Relaxed structures: F-43m HoNiSb(110) on P21/m ZrS3(001)

2 cells of HoNiSb(110) on 3 of ZrS3(001), with [001] along [1-10]; the film is strained by +0.4% and +0.4% in the plane and −0.2% along its normal. The learned potential PET-MAD placed the film on the substrate, for up to three pairs of terminations. DFT then relaxed up to 6 Å on each side of the interface, with the rest of the substrate held and the rest of the film rigid, and the same atoms of each slab alone.

The interface (20 Ho, 20 Ni, 54 S, 20 Sb and 18 Zr atoms), relaxed in r2SCAN+rVV10:
132
Lattice="3.6367 5.1429 0 -7.2734 5.1429 0 0 0 60.48" pbc="T T F"
S -6.364 5.057 7.149
S -2.727 5.057 7.149
S 0.91 5.057 7.149
S -2.734 1.978 7.156
S 0.903 1.978 7.156
S -2.734 7.121 7.156
Zr -0.911 0.947 8.725
Zr -4.548 6.089 8.725
Zr -0.911 6.089 8.725
S -4.546 3.519 9.637
S -0.909 3.518 9.637
S -4.546 8.661 9.637
S -6.365 6.085 10.589
S -2.728 6.085 10.589
S 0.908 6.085 10.589
Zr -2.727 3.515 11.5
Zr 0.909 3.515 11.5
Zr -2.727 8.658 11.5
S -0.909 2.474 13.06
S -4.546 4.537 13.08
S -0.909 4.537 13.08
S 2.728 4.537 13.08
S -4.546 7.617 13.06
S -0.909 7.617 13.06
S -2.727 3.149 16.12
S 0.909 3.149 16.12
S -6.364 6.229 16.1
S -2.727 6.229 16.1
S 0.909 6.229 16.1
S -2.727 8.292 16.12
Zr -0.909 2.108 17.68
Zr -4.546 7.251 17.68
Zr -0.909 7.251 17.68
S -4.546 4.681 18.577
S -0.909 4.681 18.577
S 2.728 4.681 18.577
S -2.727 2.108 19.55
S 0.909 2.108 19.55
S -2.727 7.251 19.55
Zr -6.364 4.681 20.447
Zr -2.727 4.681 20.447
Zr 0.909 4.681 20.447
S -4.546 3.64 22.006
S -0.909 3.64 22.006
S -4.546 5.703 22.026
S -0.909 5.703 22.026
S 2.728 5.703 22.026
S -4.546 8.783 22.006
S -2.727 2.251 25.046
S 0.909 2.251 25.046
S -2.727 7.394 25.046
S -2.727 4.315 25.066
S 0.909 4.315 25.066
S -2.727 9.458 25.066
Zr -4.546 3.274 26.626
Zr -0.909 3.274 26.626
Zr -4.546 8.417 26.626
S -0.888 0.686 27.546
S -4.548 5.872 27.542
S -0.91 5.845 27.573
S -2.701 3.283 28.483
S 0.892 3.271 28.517
S -2.733 8.421 28.476
Zr 0.961 5.806 29.392
Zr -2.779 5.9 29.432
Zr -6.338 5.848 29.464
S -4.543 4.558 30.756
S -0.947 1.865 30.875
S 2.816 4.412 30.907
S -0.843 7.117 30.868
S -4.546 7.354 31.112
S -0.966 4.923 31.245
Ho 1.243 4.713 33.045
Ho -2.408 7.183 33.054
Ni -5.171 7.173 33.313
Ni -1.544 4.57 33.367
Sb -4.166 4.687 33.427
Sb -0.48 2.19 33.464
Sb -0.63 5.873 35.402
Ni 2.108 5.873 35.396
Ni -1.556 8.414 35.416
Sb -4.262 8.45 35.373
Ho -2.471 3.264 35.524
Ho -6.074 5.838 35.487
Ho 1.202 4.585 37.626
Ho -2.448 7.155 37.634
Sb -0.613 2.015 37.67
Sb -4.26 4.586 37.68
Ni -1.52 4.596 37.668
Ni -5.163 7.165 37.659
Ho -2.442 3.297 39.857
Ho -6.078 5.868 39.857
Sb -0.621 5.868 39.856
Ni 2.105 5.87 39.857
Sb -4.257 8.44 39.856
Ni -1.531 8.442 39.857
Sb -0.621 2.011 42.071
Sb -4.257 4.583 42.071
Ni -1.531 4.585 42.071
Ho 1.195 4.583 42.071
Ni -5.168 7.156 42.071
Ho -2.442 7.154 42.071
Ho -2.442 3.297 44.285
Ho -6.078 5.868 44.285
Sb -0.621 5.868 44.285
Ni 2.105 5.87 44.285
Sb -4.257 8.44 44.285
Ni -1.531 8.442 44.285
Sb -0.621 2.011 46.498
Sb -4.257 4.583 46.498
Ni -1.531 4.585 46.499
Ho 1.195 4.583 46.499
Ni -5.168 7.156 46.499
Ho -2.442 7.154 46.499
Ho -2.442 3.297 48.713
Ho -6.078 5.868 48.713
Sb -0.621 5.868 48.712
Ni 2.105 5.87 48.713
Sb -4.257 8.44 48.712
Ni -1.531 8.442 48.713
Ni -1.545 4.564 50.949
Ho 1.193 4.578 50.943
Ni -5.181 7.135 50.949
Ho -2.443 7.15 50.943
Sb -0.616 2.021 50.965
Sb -4.253 4.592 50.965
Ni 2.068 5.814 53.004
Ni -1.569 8.385 53.004
Ho -2.416 3.336 53.196
Ho -6.053 5.907 53.196
Sb -0.586 5.916 53.255
Sb -4.222 8.488 53.255

The strained slab of F-43m HoNiSb(110) alone (20 Ho, 20 Ni and 20 Sb atoms), relaxed in r2SCAN+rVV10:
60
Lattice="3.6367 5.1429 0 -7.2734 5.1429 0 0 0 33.6" pbc="T T F"
Sb -0.59 2.048 6.776
Sb -4.227 4.619 6.776
Ho 1.215 4.6 6.882
Ho -2.422 7.172 6.882
Ni -1.531 4.575 7.068
Ni -5.168 7.146 7.068
Ho -2.43 3.304 9.057
Ni 2.082 5.827 9.069
Ho -6.066 5.875 9.057
Sb -0.596 5.896 9.057
Ni -1.554 8.399 9.069
Sb -4.233 8.468 9.057
Sb -0.612 2.018 11.276
Sb -4.249 4.589 11.276
Ni -1.513 4.599 11.285
Ho 1.202 4.581 11.274
Ni -5.15 7.171 11.285
Ho -2.435 7.153 11.274
Ho -2.429 3.307 13.483
Ho -6.066 5.878 13.483
Sb -0.608 5.878 13.482
Ni 2.118 5.88 13.483
Sb -4.245 8.45 13.482
Ni -1.519 8.452 13.483
Sb -0.608 2.021 15.697
Sb -4.245 4.593 15.697
Ni -1.519 4.595 15.697
Ho 1.208 4.593 15.697
Ni -5.155 7.166 15.697
Ho -2.429 7.164 15.697
Ho -2.429 3.307 17.911
Ho -6.066 5.878 17.911
Sb -0.608 5.878 17.91
Ni 2.118 5.88 17.911
Sb -4.245 8.45 17.91
Ni -1.519 8.452 17.911
Sb -0.608 2.021 20.125
Sb -4.245 4.593 20.125
Ni -1.519 4.595 20.125
Ho 1.208 4.593 20.125
Ni -5.155 7.166 20.125
Ho -2.429 7.164 20.125
Ho -2.429 3.307 22.339
Ho -6.066 5.878 22.339
Sb -0.608 5.878 22.339
Ni 2.118 5.88 22.339
Sb -4.245 8.45 22.339
Ni -1.519 8.452 22.339
Sb -0.604 2.03 24.591
Sb -4.24 4.602 24.591
Ni -1.532 4.574 24.575
Ho 1.206 4.588 24.569
Ni -5.169 7.145 24.575
Ho -2.431 7.16 24.569
Ni 2.08 5.824 26.63
Ni -1.556 8.395 26.63
Ho -2.403 3.345 26.822
Ho -6.04 5.917 26.822
Sb -0.573 5.926 26.881
Sb -4.21 8.498 26.881
